Relaxed crystal structures

W3Si (Pm-3n), relaxed in r2SCAN:
{"group": "Pm-3n", "cell": {"a": 4.914}, "sites": [["W", "6c", 0.25, 0, 0.5], ["Si", "2a", 0, 0, 0]]}

NbW3 (R-3m), relaxed in r2SCAN:
{"group": "R-3m", "cell": {"a": 4.522, "c": 22.142}, "sites": [["Nb", "6c", 0, 0, 0.0633], ["W", "6c", 0, 0, 0.1881], ["W", "6c", 0, 0, 0.3131], ["W", "6c", 0, 0, 0.4384]]}

NbW3 (Pm-3n), relaxed in r2SCAN:
{"group": "Pm-3n", "cell": {"a": 5.112}, "sites": [["W", "6c", 0.25, 0, 0.5], ["Nb", "2a", 0, 0, 0]]}
